Relaxed crystal structures

CaAgSb (Pnma), relaxed in r2SCAN:
{"group": "Pnma", "cell": {"a": 7.714, "b": 4.585, "c": 8.472}, "sites": [["Ca", "4c", 0.0224, 0.25, 0.1932], ["Ag", "4c", 0.138, 0.25, 0.5634], ["Sb", "4c", 0.2565, 0.25, 0.8846]]}

NaCuTe (Pnma), relaxed in r2SCAN:
{"group": "Pnma", "cell": {"a": 7.649, "b": 4.471, "c": 7.657}, "sites": [["Na", "4c", -0.0008, 0.25, 0.1931], ["Cu", "4c", 0.1604, 0.25, 0.5775], ["Te", "4c", 0.2869, 0.25, 0.8995]]}

LiAgTe (Pnma), relaxed in r2SCAN:
{"group": "Pnma", "cell": {"a": 7.45, "b": 4.403, "c": 8.299}, "sites": [["Li", "4c", 0.0501, 0.25, 0.1795], ["Ag", "4c", 0.1135, 0.25, 0.5527], ["Te", "4c", 0.2313, 0.25, 0.8785]]}

Ag2Te (Pnma), relaxed in r2SCAN:
{"group": "Pnma", "cell": {"a": 7.71, "b": 4.657, "c": 8.16}, "sites": [["Ag", "4c", 0.1855, 0.25, 0.2718], ["Ag", "4c", 0.0661, 0.25, 0.6043], ["Te", "4c", 0.2059, 0.25, 0.9302]]}

LiAgTe (Pnma), relaxed in r2SCAN:
{"group": "Pnma", "cell": {"a": 7.512, "b": 4.711, "c": 8.264}, "sites": [["Ag", "4c", 0.203, 0.25, 0.253], ["Li", "4c", 0.1156, 0.25, 0.5987], ["Te", "4c", 0.246, 0.25, 0.9219]]}
